Relaxed surfaces of MgHf9Sb4Ga2 (I-42m)

Miller indices refer to the conventional cell with roughly a = 10.9 Å, c = 5.5 Å. A slab's termination, or an adsorbate's site, needn't be the most stable one. Unless it was free, the lattice is the bulk crystal's, which may come from another functional.

A (110) slab (4 Ga, 18 Hf, 2 Mg and 8 Sb atoms), relaxed in r2SCAN+rVV10 with the first 11 atoms held:
32
Lattice="5.5241 0 0 2.7621 7.666 0 0 0 28.7234" pbc="T T F"
Hf 1.36 1.609 12.392
Hf 4.122 6.057 12.392
Sb 4.145 0 12.67
Hf 4.164 2.774 13.557
Hf 6.926 4.892 13.557
Hf 0 0 15.166
Mg 2.762 0 15.166
Sb 1.379 2.496 15.166
Sb 4.141 5.17 15.166
Hf 4.164 2.774 16.775
Hf 6.926 4.892 16.775
Mg 0.362 0 7.043
Sb 4.288 2.444 7.443
Sb 7.05 5.222 7.443
Hf 3.027 0 7.946
Hf 1.488 2.751 8.977
Hf 4.25 4.915 8.977
Sb 1.175 0 9.993
Hf 4.112 1.621 10.316
Hf 6.874 6.045 10.316
Ga 2.767 3.836 11.289
Ga 5.529 3.83 11.289
Sb 4.145 0 17.712
Hf 1.368 1.561 17.98
Hf 4.13 6.105 17.98
Ga 2.772 3.83 18.914
Ga 5.534 3.836 18.914
Hf 4.16 1.7 20.121
Hf 6.922 5.966 20.121
Sb 1.393 0 20.63
Hf 1.397 3.115 21.168
Hf 4.159 4.551 21.168

A (101) slab (6 Ga, 27 Hf, 3 Mg and 12 Sb atoms), relaxed in r2SCAN+rVV10 with the first 16 atoms held:
48
Lattice="8.1484 0 0 0.9363 8.0944 0 0 0 29.0177" pbc="T T F"
Hf 8.032 4.047 12.422
Sb 3.752 0.979 12.832
Hf 6.95 7.296 13.064
Hf 0.936 0.834 13.259
Ga 5.479 4.881 13.259
Hf 2.911 3.697 13.455
Sb 1.405 6.148 13.686
Hf 6.014 2.249 14.097
Hf 4.021 6.693 14.845
Sb 0.469 2.782 15.289
Hf 7.096 5.219 15.563
Mg 0 0 15.72
Ga 4.542 4.047 15.72
Hf 3.085 1.645 15.878
Sb 6.267 7.948 16.152
Hf 1.974 4.869 16.596
Hf 1.684 5.638 7.834
Sb 5.518 2.586 7.943
Hf 2.681 2.792 8.159
Ga 7.303 6.483 8.327
Hf 7.806 0.83 8.351
Sb 3.347 7.903 8.377
Hf 4.724 5.329 8.663
Hf 7.876 3.812 9.204
Hf 4.939 0.231 9.81
Sb 2.3 4.372 10.492
Mg 1.909 1.523 10.647
Hf 0.837 6.883 10.654
Ga 6.424 5.707 10.821
Hf 4.953 3.275 10.971
Sb 7.187 1.496 11.252
Hf 3.853 6.541 11.63
Hf 6.172 2.39 17.342
Sb 2.818 7.452 17.711
Hf 5.068 5.663 17.945
Ga 3.61 3.226 18.142
Hf 8.128 7.307 18.308
Hf 1.043 2.075 18.36
Sb 7.669 4.532 18.595
Hf 4.197 0.612 19.072
Hf 2.169 5.102 19.736
Sb 6.758 1.154 20.347
Hf 5.26 3.629 20.337
Hf 1.292 0.021 20.629
Ga 2.781 2.416 20.663
Sb 4.567 6.378 20.929
Hf 8.462 3.208 21.225
Mg 7.534 6.125 21.161

A (112) slab (8 Ga, 36 Hf, 4 Mg and 16 Sb atoms), relaxed in r2SCAN+rVV10 with the first 25 atoms held:
64
Lattice="8.1484 0 0 0 15.3319 0 0 0 25.2779" pbc="T T F"
Sb 0.469 2.496 10.94
Ga 4.542 3.833 10.943
Ga 4.542 11.499 10.943
Sb 0.469 12.836 10.94
Hf 1.974 4.892 11.508
Hf 1.974 10.44 11.508
Sb 2.816 7.666 11.791
Hf 3.085 1.609 11.863
Hf 3.085 13.723 11.863
Mg 0 0 12.242
Hf 0 7.666 12.242
Hf 5.078 6.057 12.581
Hf 5.078 9.275 12.581
Sb 5.331 0 12.697
Hf 6.16 2.774 13.016
Hf 6.16 12.558 13.016
Ga 3.606 3.833 13.541
Sb 7.681 5.17 13.539
Sb 7.681 10.162 13.539
Ga 3.606 11.499 13.541
Hf 1.038 2.774 14.106
Hf 1.038 12.558 14.106
Sb 1.88 0 14.39
Hf 2.149 6.057 14.461
Hf 2.149 9.275 14.461
Sb 7.074 0 7.411
Hf 7.936 2.685 8.021
Hf 7.936 12.647 8.021
Sb 1.35 5.118 8.339
Sb 1.35 10.214 8.339
Ga 5.394 3.786 8.412
Ga 5.394 11.545 8.412
Hf 2.863 2.758 9.002
Hf 2.863 12.574 9.002
Sb 3.704 0 9.211
Hf 3.986 5.951 9.327
Hf 3.986 9.381 9.327
Hf 0.921 0 9.432
Mg 1.112 7.666 9.4
Hf 5.996 1.578 10.012
Hf 5.996 13.754 10.012
Sb 6.184 7.666 10.127
Hf 7.1 4.916 10.333
Hf 7.1 10.416 10.333
Hf 7.118 0 15.087
Sb 4.51 7.666 15.078
Hf 4.171 1.643 15.16
Mg 7.543 7.666 15.211
Hf 4.171 13.689 15.16
Hf 5.279 4.961 15.602
Hf 5.279 10.371 15.602
Ga 2.708 3.792 16.238
Ga 2.708 11.54 16.238
Sb 6.797 2.574 16.26
Sb 6.797 12.758 16.26
Hf 0.178 5.045 16.608
Hf 0.178 10.287 16.608
Hf 1.313 1.527 16.83
Hf 1.313 13.805 16.83
Hf 3.017 6.22 17.352
Hf 3.017 9.112 17.352
Hf 5.8 7.666 17.574
Mg 3.889 0 17.694
Sb 0.516 7.666 18.16

A (001) slab (8 Ga, 36 Hf, 4 Mg and 16 Sb atoms), relaxed in r2SCAN+rVV10 with the first 28 atoms held:
64
Lattice="10.8413 0 0 0 10.8413 0 0 0 26.0483" pbc="T T F"
Hf 7.742 0.824 11.622
Sb 1.765 1.765 11.641
Hf 10.017 3.099 11.622
Sb 7.186 3.655 11.645
Sb 3.655 7.186 11.645
Hf 0.824 7.742 11.622
Sb 9.076 9.076 11.641
Hf 3.099 10.017 11.622
Hf 4.596 2.322 11.664
Hf 2.322 4.596 11.664
Hf 8.52 6.245 11.664
Hf 6.245 8.52 11.664
Mg 0 0 13.024
Ga 5.421 0 13.024
Ga 0 5.421 13.024
Hf 5.421 5.421 13.024
Hf 3.099 0.824 14.426
Sb 9.076 1.765 14.408
Hf 6.245 2.322 14.384
Hf 0.824 3.099 14.426
Sb 3.655 3.655 14.403
Hf 8.52 4.596 14.384
Hf 2.322 6.245 14.384
Sb 7.186 7.186 14.403
Hf 10.017 7.742 14.426
Hf 4.596 8.52 14.384
Sb 1.765 9.076 14.408
Hf 7.742 10.017 14.426
Mg 0 0 7.209
Ga 0 5.421 7.684
Sb 3.646 3.585 8.733
Sb 7.196 7.256 8.733
Sb 8.985 1.857 8.853
Sb 1.856 8.985 8.853
Hf 0.783 3.073 8.954
Hf 8.558 4.681 8.976
Hf 2.283 6.161 8.976
Hf 10.059 7.768 8.954
Hf 3.017 0.778 9.066
Hf 6.201 2.282 9.091
Hf 4.641 8.56 9.091
Hf 7.824 10.064 9.066
Mg 5.421 5.421 9.922
Hf 0 0 10.043
Ga 5.421 0 10.244
Ga 0 5.421 10.331
Ga 5.421 0 15.733
Ga 0 5.421 15.884
Mg 5.421 5.421 15.857
Hf 0 0 16.008
Hf 10.032 3.065 16.924
Hf 0.809 7.776 16.924
Hf 7.731 0.779 17.043
Hf 2.463 4.609 17.018
Hf 8.378 6.233 17.018
Hf 3.11 10.062 17.043
Hf 4.663 2.375 17.164
Hf 6.178 8.466 17.164
Sb 1.786 1.812 17.287
Sb 9.055 9.03 17.287
Sb 7.272 3.61 17.45
Sb 3.569 7.232 17.45
Ga 5.421 0 18.36
Hf 5.421 5.421 18.613

A (111) slab (10 Ga, 45 Hf, 5 Mg and 20 Sb atoms), relaxed in r2SCAN+rVV10 with the first 27 atoms held:
80
Lattice="12.1676 0 0 -2.508 11.9063 0 0 0 25.6006" pbc="T T F"
Sb 2.631 4.522 11.378
Sb 5.777 8.4 11.378
Hf 7.535 1.687 11.982
Hf 9.562 4.185 11.982
Sb 1.375 8.756 12.163
Hf 2.125 1.849 12.338
Hf 8.289 9.446 12.338
Ga 4.83 1.017 12.5
Hf 10.914 1.017 12.5
Mg 3.576 6.971 12.5
Ga 9.66 6.971 12.5
Hf 0.178 6.155 12.698
Hf 3.674 10.464 12.698
Sb -1.563 11.14 12.841
Hf 4.947 3.787 12.985
Hf 6.974 6.285 12.985
Sb -0.307 3.464 13.619
Sb 6.207 11.493 13.619
Hf -1.057 8.658 14.223
Hf 0.97 11.156 14.223
Sb 7.459 3.82 14.404
Hf 2.205 4.511 14.578
Hf 5.7 8.819 14.578
Ga 3.576 2.035 14.741
Mg 9.66 2.035 14.741
Hf 2.322 7.988 14.741
Ga 8.406 7.988 14.741
Sb 3.738 6.839 7.55
Hf -0.281 2.116 7.739
Hf 7.531 11.745 7.739
Mg 6.412 4.669 7.769
Hf -1.421 11.024 7.755
Hf 4.675 0.044 8.023
Ga -0.034 4.978 7.985
Hf 10.58 7.322 8.023
Ga 4.782 10.913 7.985
Sb 0.759 9.255 8.294
Hf 2.684 4.263 8.361
Hf 6.041 8.402 8.361
Hf 7.401 1.721 8.573
Hf 9.501 4.31 8.573
Sb 2.207 1.456 9.036
Sb 8.69 9.447 9.036
Hf 1.422 6.683 9.691
Hf 3.413 9.137 9.691
Sb 9.939 1.808 9.959
Hf 4.717 2.467 10.077
Hf 4.835 5.949 10.058
Hf 8.218 6.783 10.077
Mg -2.482 11.885 10.226
Ga -1.241 5.946 10.326
Ga 3.586 11.895 10.326
Hf 0.08 3.483 10.471
Hf 6.268 11.11 10.471
Sb 7.009 4.185 10.647
Hf -1.173 8.735 10.723
Hf 0.87 11.253 10.723
Hf 6.246 1.222 14.924
Hf 9.751 5.542 14.924
Sb 4.6 6.14 14.986
Hf 0.889 1.311 15.302
Hf 8.56 10.766 15.302
Sb 0.13 6.572 15.86
Sb 3.255 10.425 15.86
Hf 5.035 3.678 16.527
Hf 7.098 6.222 16.527
Sb -0.879 10.585 16.645
Hf -0.43 3.866 16.704
Hf 5.788 11.53 16.704
Hf 3.748 0.681 17.058
Ga 2.313 3.054 17.062
Hf 8.283 3.152 17.103
Hf 9.766 8.099 17.058
Ga 7.148 9.013 17.062
Sb 10.63 1.248 17.228
Hf 2.605 5.869 17.204
Hf 4.453 8.148 17.204
Mg 1.337 8.787 17.601
Sb 6.288 1.452 18.055
Sb 9.535 5.454 18.055

A (411) slab (10 Ga, 45 Hf, 5 Mg and 20 Sb atoms), relaxed in r2SCAN+rVV10 with the first 24 atoms held:
80
Lattice="11.2884 0 0 1.151 12.113 0 0 0 25.8289" pbc="T T F"
Sb 8.245 8.611 10.992
Hf 11.288 4.852 11.143
Ga 11.864 10.908 11.143
Hf 5.143 9.313 11.206
Hf 4.149 1.821 12.248
Ga 8.685 0.247 12.33
Mg 9.261 6.304 12.33
Sb 1.012 2.547 12.483
Hf 7.328 11.141 12.701
Hf 2.293 9.387 12.773
Hf 6.348 4.446 12.889
Sb 0.683 6.995 12.895
Sb 4.526 7.062 12.95
Hf 10.116 9.636 12.976
Hf 9.198 2.897 13.128
Hf 2.882 4.695 13.093
Sb 4.19 11.516 13.366
Ga 6.658 1.7 13.517
Hf 7.233 7.756 13.517
Hf 11.225 0.104 13.581
Hf 11.383 4.725 14.623
Ga 4.63 3.152 14.704
Mg 5.206 9.208 14.704
Sb 8.245 5.451 14.857
Mg 7.257 12.052 7.292
Ga 6.595 6.413 7.616
Hf 1.904 8.327 7.735
Sb 10.178 9.123 7.667
Sb 1.532 1.285 7.917
Hf 4.118 5.226 8.045
Sb 8.633 1.186 8.136
Hf 6.86 3.766 8.232
Hf 4.203 10.767 8.156
Hf 10.39 3.514 8.29
Hf 7.137 9.03 8.404
Sb 0.936 5.744 8.511
Hf 12.247 11.125 8.458
Hf 4.307 2.02 8.634
Ga 4.567 7.986 8.614
Hf 9.182 6.442 8.786
Mg 2.048 3.321 9.887
Hf 9.323 11.016 9.904
Ga 2.6 9.48 10.053
Sb 6.234 11.748 10.057
Hf 11.364 8.225 10.284
Hf 6.312 6.511 10.433
Hf 10.398 1.557 10.517
Sb 4.722 4.088 10.57
Sb 8.514 4.219 10.594
Hf 2.871 6.73 10.575
Hf 1.956 0.022 10.706
Hf 6.933 1.804 10.711
Hf 2.136 1.93 15.076
Hf 8.359 0.163 15.153
Hf 2.312 7.348 15.296
Sb 7.942 9.871 15.252
Hf 4.929 0.426 15.368
Sb 11.715 10.09 15.378
Hf 10.161 7.618 15.451
Hf 5.18 5.789 15.559
Sb 10.397 2.144 15.72
Ga 2.597 4.573 15.816
Hf 7.22 3.029 15.929
Hf 3.117 10.759 15.961
Hf 7.296 7.632 17.019
Ga 0.638 6.018 17.193
Hf 4.325 3.042 17.416
Hf 9.373 4.946 17.443
Sb 4.207 8.434 17.406
Hf 9.571 10.199 17.603
Hf 6.109 10.557 17.59
Sb 6.714 0.728 17.725
Hf 0.87 3.256 17.726
Sb 2.701 0.705 17.771
Hf 1.125 8.699 17.774
Hf 3.324 5.799 18.079
Mg 12.278 11.963 18.08
Sb 6.355 4.975 18.225
Ga 9.838 7.601 18.234
Hf 9.165 2.101 18.255

A (301) slab (8 Ga, 36 Hf, 4 Mg and 16 Sb atoms), relaxed in r2SCAN+rVV10 with the first 24 atoms held:
64
Lattice="10.8413 0 0 5.4207 9.9018 0 0 0 26.8377" pbc="T T F"
Sb 9.076 6.126 11.301
Sb 7.186 2.78 11.371
Hf 6.245 5.802 11.754
Hf 7.742 8.933 12.013
Mg 5.421 0.656 12.091
Ga 10.841 0.656 12.091
Hf 2.322 2.281 12.169
Hf 11.666 5.412 12.428
Sb 12.607 8.434 12.811
Sb 3.655 5.088 12.881
Hf 4.596 8.149 13.289
Hf 8.52 1.378 13.548
Hf 5.421 2.968 13.603
Ga 10.841 2.968 13.603
Hf 8.52 4.557 13.658
Hf 10.017 7.688 13.917
Sb 3.655 0.847 14.326
Sb 7.186 7.403 14.395
Hf 0.824 0.523 14.778
Hf 2.322 3.654 15.037
Mg 5.421 5.279 15.115
Ga 10.841 5.279 15.115
Hf 13.163 6.904 15.193
Hf 6.245 0.133 15.452
Hf 11.283 3.305 7.491
Ga 5.391 3.675 7.599
Hf 2.921 5.256 7.685
Hf 3.123 2.292 7.789
Hf 15.457 8.475 8.134
Sb 9.127 1.621 8.21
Mg 10.384 6.027 8.209
Sb 12.591 8.145 8.212
Hf 6.308 1.256 8.836
Hf 7.719 4.323 8.974
Ga 5.439 5.97 8.954
Hf 7.697 7.666 9.17
Hf 0.863 0.832 9.472
Sb 3.698 0.391 9.848
Sb 12.513 4.042 9.904
Hf 4.573 3.549 10.335
Hf 13.969 6.696 10.511
Hf 10.912 8.126 10.513
Hf 13.936 9.874 10.599
Ga 5.433 8.274 10.669
Hf 9.987 3.082 10.888
Sb 7.193 3.161 15.786
Sb 14.497 9.735 15.938
Hf 9.989 2.854 16.284
Hf 8.543 5.978 16.55
Ga 10.834 7.604 16.533
Hf 5.445 7.671 16.715
Hf 8.486 9.202 16.809
Hf 4.63 2.405 16.938
Sb 1.705 1.996 17.414
Sb 3.728 5.439 17.503
Hf 11.725 5.178 17.68
Hf 13.122 8.15 18.04
Hf 7.576 1.564 18.098
Ga 10.825 9.787 18.213
Hf 6.456 4.738 18.274
Mg 10.48 0.272 18.486
Sb 9.266 4.185 18.904
Sb 7.161 7.57 18.925
Hf 9.972 7.258 19.042

A (110) slab (8 Ga, 36 Hf, 4 Mg and 16 Sb atoms), relaxed in r2SCAN+rVV10:
64
Lattice="5.5241 0 0 0 15.3319 0 0 0 30.3319" pbc="T T F"
Mg 0.682 0.039 6.962
Sb 4.122 2.131 7.526
Sb 1.388 5.173 7.531
Hf 3.353 14.676 8.013
Hf 4.133 4.728 8.916
Hf 1.402 2.7 8.991
Hf 4.072 10.912 9.212
Hf 1.318 12.414 9.201
Sb 4.097 7.841 9.673
Sb 1.313 15.251 9.978
Hf 1.355 6.093 10.194
Hf 1.344 9.457 10.209
Hf 4.09 1.543 10.37
Hf 4.13 13.661 10.534
Ga 2.721 3.849 11.216
Ga 5.505 3.853 11.212
Ga 2.681 11.527 11.52
Ga 5.512 11.502 11.515
Hf 4.079 6.121 12.187
Hf 1.316 1.619 12.34
Hf 4.075 9.274 12.385
Hf 1.306 13.791 12.54
Sb 1.334 7.749 12.557
Sb 4.084 0.033 12.805
Hf 1.365 4.943 13.442
Hf 4.118 2.819 13.469
Hf 1.356 10.456 13.694
Hf 4.115 12.619 13.705
Sb 4.101 5.217 15.024
Hf 2.717 7.702 15.048
Mg 5.48 7.698 15.04
Sb 1.339 2.526 15.104
Sb 4.101 10.192 15.228
Mg 2.717 0.032 15.292
Hf 5.479 0.036 15.284
Sb 1.339 12.883 15.308
Hf 4.118 2.79 16.638
Hf 1.353 4.953 16.627
Hf 1.356 10.485 16.862
Hf 4.127 12.609 16.89
Sb 1.322 7.699 17.527
Sb 4.096 0.083 17.775
Hf 4.068 6.125 17.792
Hf 1.313 1.608 17.947
Hf 4.078 9.285 17.992
Hf 1.317 13.787 18.145
Ga 2.75 3.836 18.817
Ga 5.443 3.861 18.812
Ga 2.743 11.519 19.12
Ga 5.483 11.515 19.116
Hf 1.368 5.995 19.798
Hf 1.328 9.209 19.962
Hf 4.106 1.791 20.123
Hf 4.117 13.759 20.138
Sb 4.075 7.585 20.354
Sb 1.335 0.175 20.659
Hf 1.31 3.246 21.119
Hf 4.08 4.748 21.131
Hf 4.164 10.366 21.341
Hf 1.371 12.394 21.416
Hf 0.591 7.01 22.319
Sb 1.36 9.797 22.806
Sb 4.15 12.839 22.801
Mg 3.444 7.705 23.37
